Relaxed structures: I41/a BaWO4(001) on I-4 Cu2ZnSnS4(100)

2 cells of BaWO4(001) on 1 of Cu2ZnSnS4(100), with [100] along [010]; the film is strained by −3.8% and −4.0% in the plane and +4.4% along its normal. The learned potential PET-MAD placed the film on the substrate, for up to three pairs of terminations. DFT then relaxed up to 6 Å on each side of the interface, with the rest of the substrate held and the rest of the film rigid, and the same atoms of each slab alone.

The interface (12 Ba, 18 Cu, 48 O, 36 S, 9 Sn, 12 W and 9 Zn atoms), relaxed in r2SCAN+rVV10:
144
Lattice="5.3958 0 0 0 10.7689 0 0 0 57.6" pbc="T T F"
S 1.429 9.623 6.532
S 3.938 6.584 6.596
Sn 2.661 8.156 7.845
Cu 0.255 10.191 8.238
Zn 5.148 5.97 8.296
Cu 2.686 2.675 9.063
S 1.24 1.166 9.389
S 4.138 4.163 9.442
S 1.423 6.748 9.54
S 4.058 9.38 9.52
Cu 2.729 5.372 10.817
Cu 0.019 8.05 10.8
Zn 2.709 10.719 10.814
Sn 0.029 2.676 10.905
S 4.102 6.687 12.116
S 1.262 9.462 12.154
S 3.975 1.28 12.279
S 1.463 4.11 12.251
Cu 0 0 13.543
Cu 2.698 2.692 13.543
Zn 0 5.385 13.543
Sn 2.698 8.077 13.543
S 1.393 1.3 14.813
S 3.968 4.085 14.848
S 4.125 9.469 14.935
S 1.305 6.684 14.97
Zn 2.698 0 16.241
Sn 0 2.692 16.241
Cu 2.698 5.385 16.241
Cu 0 8.077 16.241
S 4.091 6.684 17.511
S 1.27 9.469 17.546
S 1.428 4.085 17.633
S 4.003 1.3 17.668
Cu 0 0 18.939
Cu 2.698 2.692 18.939
Zn 0 5.385 18.939
Sn 2.698 8.077 18.939
S 1.393 1.3 20.209
S 3.968 4.085 20.244
S 4.125 9.469 20.331
S 1.305 6.684 20.366
Zn 2.698 0 21.636
Sn 0 2.692 21.636
Cu 2.698 5.385 21.636
Cu 0 8.077 21.636
S 4.091 6.684 22.907
S 1.27 9.469 22.942
S 1.428 4.085 23.029
S 4.003 1.3 23.064
Cu 0 0 24.334
Cu 2.698 2.692 24.334
Zn 0 5.385 24.334
Sn 2.698 8.077 24.334
S 1.409 1.272 25.601
S 3.957 4.096 25.636
S 4.13 9.483 25.725
S 1.282 6.689 25.758
Sn 5.359 2.641 26.987
Cu 2.617 5.325 27.033
Cu 0.005 8.101 27.067
Zn 2.7 10.759 27.075
S 3.964 6.747 28.221
S 1.44 3.933 28.43
S 1.366 9.398 28.368
S 3.996 1.328 28.52
Zn 0.328 5.768 29.164
Cu 5.124 10.379 29.435
Cu 2.689 2.654 29.778
Sn 2.803 8.113 29.959
S 1.31 6.569 30.958
S 3.944 9.778 31.194
O 2.749 2.732 31.682
O 5.375 2.209 32.893
O 4.297 6.59 33.01
O 1.999 8.272 33.143
W 3.639 2.413 33.202
Ba 0.694 10.411 33.63
Ba 0.815 4.949 33.734
O 3.018 0.991 34.081
W 3.323 7.594 34.082
O 3.552 3.87 34.229
O 4.246 8.936 34.834
O 2.493 6.511 35.245
O 0.109 0.944 35.924
O 5.334 6.358 35.933
O 1.275 3.57 36.016
O 1.367 8.997 36.086
W 0.727 2.202 37.008
Ba 3.435 4.864 37
W 0.734 7.585 36.973
Ba 3.478 10.277 36.98
O 2.016 1.509 38.016
O 4.807 2.809 38.015
O 2.016 6.893 38.016
O 4.807 8.193 38.015
O 4.806 0.117 39.236
O 2.016 4.201 39.236
O 4.806 5.501 39.236
O 2.016 9.585 39.236
Ba 3.411 2.159 40.267
W 0.714 4.853 40.259
Ba 3.411 7.544 40.267
W 0.714 10.237 40.259
O 1.39 0.738 41.299
O 0.034 3.586 41.302
O 1.39 6.123 41.299
O 0.034 8.971 41.302
O 4.09 0.738 42.508
O 2.732 3.586 42.505
O 4.09 6.122 42.508
O 2.732 8.97 42.505
Ba 0.714 2.159 43.542
W 3.412 4.852 43.547
Ba 0.714 7.544 43.542
W 3.412 10.237 43.547
O 2.109 0.116 44.572
O 4.714 4.201 44.572
O 2.109 5.501 44.572
O 4.714 9.585 44.572
O 4.714 1.509 45.792
O 2.108 2.809 45.792
O 4.714 6.893 45.792
O 2.108 8.193 45.792
W 3.414 2.166 46.813
Ba 0.718 4.856 46.821
W 3.414 7.55 46.813
Ba 0.718 10.241 46.821
O 2.751 0.874 47.838
O 4.058 3.48 47.821
O 2.751 6.258 47.838
O 4.058 8.865 47.821
O 5.391 0.858 49.039
O 5.391 6.242 49.039
O 1.409 3.515 49.088
O 1.409 8.899 49.088
W 0.702 2.168 50.034
W 0.702 7.552 50.034
Ba 3.417 4.865 50.113
Ba 3.417 10.249 50.113
O 1.959 1.468 51.056
O 4.821 2.832 51.054
O 1.959 6.852 51.056
O 4.821 8.217 51.054

The strained slab of I41/a BaWO4(001) alone (12 Ba, 48 O and 12 W atoms), relaxed in r2SCAN+rVV10:
72
Lattice="5.3958 0 0 0 10.7689 0 0 0 32" pbc="T T F"
O 4.377 1.323 6.895
O 1.878 2.713 6.933
O 4.38 6.71 6.895
O 1.879 8.099 6.932
Ba 0.747 4.995 7.801
Ba 0.747 10.38 7.802
W 3.257 2.218 7.921
W 3.258 7.604 7.92
O 4.012 3.692 8.618
O 4.012 9.077 8.62
O 2.586 1.088 9.133
O 2.587 6.471 9.131
O 5.372 0.967 10.009
O 5.373 6.351 10.009
O 1.302 3.576 10.094
O 1.302 8.96 10.094
W 0.731 2.188 11.062
Ba 3.446 4.857 11.08
W 0.731 7.573 11.062
Ba 3.446 10.242 11.081
O 2.023 1.504 12.089
O 4.814 2.804 12.089
O 2.023 6.888 12.089
O 4.814 8.188 12.089
O 4.813 0.112 13.309
O 2.023 4.196 13.309
O 4.813 5.496 13.309
O 2.023 9.58 13.309
Ba 3.419 2.155 14.341
W 0.721 4.848 14.333
Ba 3.419 7.539 14.341
W 0.721 10.232 14.333
O 1.398 0.733 15.373
O 0.042 3.581 15.375
O 1.398 6.118 15.373
O 0.042 8.966 15.375
O 4.098 0.733 16.582
O 2.739 3.581 16.579
O 4.098 6.117 16.582
O 2.739 8.965 16.579
Ba 0.721 2.155 17.615
W 3.419 4.847 17.621
Ba 0.721 7.539 17.615
W 3.419 10.232 17.621
O 2.116 0.112 18.645
O 4.721 4.196 18.646
O 2.116 5.496 18.645
O 4.721 9.581 18.646
O 4.721 1.504 19.866
O 2.115 2.804 19.866
O 4.721 6.888 19.866
O 2.115 8.189 19.866
W 3.421 2.161 20.887
Ba 0.725 4.851 20.895
W 3.421 7.545 20.887
Ba 0.725 10.236 20.895
O 2.759 0.869 21.912
O 4.066 3.475 21.894
O 2.759 6.254 21.912
O 4.066 8.86 21.894
O 0.003 0.853 23.113
O 0.003 6.238 23.113
O 1.416 3.51 23.162
O 1.416 8.895 23.162
W 0.709 2.163 24.107
W 0.709 7.547 24.107
Ba 3.424 4.86 24.186
Ba 3.424 10.245 24.186
O 1.966 1.463 25.13
O 4.828 2.828 25.128
O 1.966 6.847 25.13
O 4.828 8.212 25.128

The interface (12 Ba, 18 Cu, 48 O, 36 S, 9 Sn, 12 W and 9 Zn atoms), relaxed in r2SCAN+rVV10:
144
Lattice="5.3958 0 0 0 10.7689 0 0 0 57.6" pbc="T T F"
S 1.843 4.797 6.764
S 3.369 6.274 6.868
Sn 2.123 8.341 7.978
Zn 5.387 5.524 8.154
Cu 2.264 3.329 8.354
Cu 0.347 10.395 8.744
S 1.499 1.409 9.286
S 4.068 4.079 9.439
S 4.008 9.297 9.451
S 1.252 6.74 9.662
Sn 0.036 2.68 10.842
Cu 2.706 5.37 10.757
Zn 2.773 10.751 10.75
Cu 5.345 8.118 10.904
S 4.066 6.667 12.109
S 1.294 9.521 12.119
S 4.011 1.289 12.235
S 1.458 4.083 12.218
Cu 0 0 13.514
Cu 2.698 2.692 13.514
Zn 0 5.385 13.514
Sn 2.698 8.077 13.514
S 1.393 1.3 14.785
S 3.968 4.085 14.819
S 1.305 6.684 14.942
S 4.125 9.469 14.907
Zn 2.698 0 16.212
Sn 0 2.692 16.212
Cu 2.698 5.385 16.212
Cu 0 8.077 16.212
S 4.091 6.684 17.483
S 1.27 9.469 17.517
S 4.003 1.3 17.64
S 1.428 4.085 17.605
Cu 0 0 18.91
Cu 2.698 2.692 18.91
Zn 0 5.385 18.91
Sn 2.698 8.077 18.91
S 1.393 1.3 20.181
S 3.968 4.085 20.215
S 1.305 6.684 20.337
S 4.125 9.469 20.303
Zn 2.698 0 21.608
Sn 0 2.692 21.608
Cu 2.698 5.385 21.608
Cu 0 8.077 21.608
S 4.091 6.684 22.878
S 1.27 9.469 22.913
S 4.003 1.3 23.035
S 1.428 4.085 23.001
Cu 0 0 24.306
Cu 2.698 2.692 24.306
Zn 0 5.385 24.306
Sn 2.698 8.077 24.306
S 1.388 1.286 25.58
S 3.937 4.093 25.611
S 1.316 6.687 25.721
S 4.107 9.514 25.701
Sn 5.35 2.665 26.966
Cu 0.054 8.162 26.967
Cu 2.705 5.432 27.051
Zn 2.603 10.723 27.051
S 4.161 6.772 28.186
S 1.372 4.052 28.337
S 1.439 9.282 28.404
S 3.899 1.371 28.518
Cu 5.15 10.45 29.039
Cu 3.084 3.201 29.491
Zn 0.082 5.527 29.565
Sn 3.381 8.444 29.933
S 3.588 4.755 30.939
S 2.056 6.245 30.879
O 1.888 9.109 32.425
O 3.88 1.855 32.456
O 1.301 3.181 32.622
O 4.376 7.712 32.565
Ba 0.232 0.189 33.465
W 2.762 2.728 33.519
Ba 0.22 5.488 33.516
W 3.009 8.298 33.542
O 3.498 4.136 34.357
O 2.239 6.973 34.459
O 3.673 9.558 34.607
O 2.172 1.528 34.697
O 4.936 1.535 35.732
O 4.968 6.91 35.738
O 0.897 9.508 35.743
O 0.84 4.15 35.768
Ba 2.93 5.502 36.731
Ba 2.932 0.122 36.805
W 0.225 2.81 36.765
W 0.233 8.209 36.761
O 1.529 2.159 37.786
O 4.32 3.459 37.785
O 1.529 7.544 37.786
O 4.32 8.844 37.785
O 4.319 0.767 39.005
O 1.529 4.851 39.005
O 4.319 6.152 39.005
O 1.529 10.236 39.005
W 0.227 0.119 40.029
Ba 2.924 2.81 40.037
W 0.227 5.504 40.029
Ba 2.924 8.195 40.037
O 0.903 1.389 41.069
O 4.943 4.237 41.071
O 0.903 6.774 41.069
O 4.943 9.621 41.071
O 3.603 1.388 42.278
O 2.245 4.237 42.275
O 3.604 6.773 42.278
O 2.245 9.621 42.275
W 2.925 0.119 43.317
Ba 0.227 2.81 43.311
W 2.925 5.503 43.317
Ba 0.227 8.195 43.311
O 1.622 0.767 44.341
O 4.227 4.852 44.342
O 1.622 6.152 44.341
O 4.227 10.236 44.342
O 4.227 2.159 45.562
O 1.621 3.46 45.562
O 4.227 7.544 45.562
O 1.621 8.844 45.562
Ba 0.231 0.123 46.591
W 2.927 2.817 46.583
Ba 0.231 5.507 46.591
W 2.927 8.201 46.583
O 2.264 1.525 47.608
O 3.571 4.131 47.59
O 2.264 6.909 47.608
O 3.571 9.515 47.59
O 4.904 1.509 48.809
O 4.904 6.893 48.809
O 0.922 4.166 48.858
O 0.922 9.55 48.858
W 0.215 2.818 49.803
W 0.215 8.203 49.803
Ba 2.93 0.131 49.882
Ba 2.93 5.516 49.882
O 1.472 2.119 50.826
O 4.334 3.483 50.824
O 1.472 7.503 50.826
O 4.334 8.868 50.824
